Relaxed crystal structures

MgBeSi2Sb4 (I-4), relaxed in HSE06:
{"group": "I-4", "cell": {"a": 6.043, "c": 11.903}, "sites": [["Mg", "2a", 0, 0, 0], ["Be", "2c", 0, 0.5, 0.25], ["Si", "2b", 0, 0, 0.5], ["Si", "2d", 0, 0.5, 0.75], ["Sb", "8g", 0.2295, 0.2461, 0.3666]]}

MgBeGe2As4 (I-4), relaxed in HSE06:
{"group": "I-4", "cell": {"a": 5.633, "c": 11.175}, "sites": [["Mg", "2a", 0, 0, 0], ["Be", "2c", 0, 0.5, 0.25], ["Ge", "2b", 0, 0, 0.5], ["Ge", "2d", 0, 0.5, 0.75], ["As", "8g", 0.2281, 0.2527, 0.366]]}

CaBeSi2As4 (I-4), relaxed in HSE06:
{"group": "I-4", "cell": {"a": 5.849, "c": 10.691}, "sites": [["Ca", "2a", 0, 0, 0], ["Be", "2c", 0, 0.5, 0.25], ["Si", "2b", 0, 0, 0.5], ["Si", "2d", 0, 0.5, 0.75], ["As", "8g", 0.2173, 0.2204, 0.3595]]}

CaSiAs2 (I-42d), relaxed in HSE06:
{"group": "I-42d", "cell": {"a": 6.818, "c": 8.327}, "sites": [["Ca", "4a", 0, 0, 0], ["Si", "4b", 0, 0, 0.5], ["As", "8d", 0.323, 0.25, 0.125]]}

MgBeGe2P4 (I-4), relaxed in HSE06:
{"group": "I-4", "cell": {"a": 5.421, "c": 10.705}, "sites": [["Mg", "2a", 0, 0, 0], ["Be", "2c", 0, 0.5, 0.25], ["Ge", "2b", 0, 0, 0.5], ["Ge", "2d", 0, 0.5, 0.75], ["P", "8g", 0.2271, 0.2486, 0.3655]]}
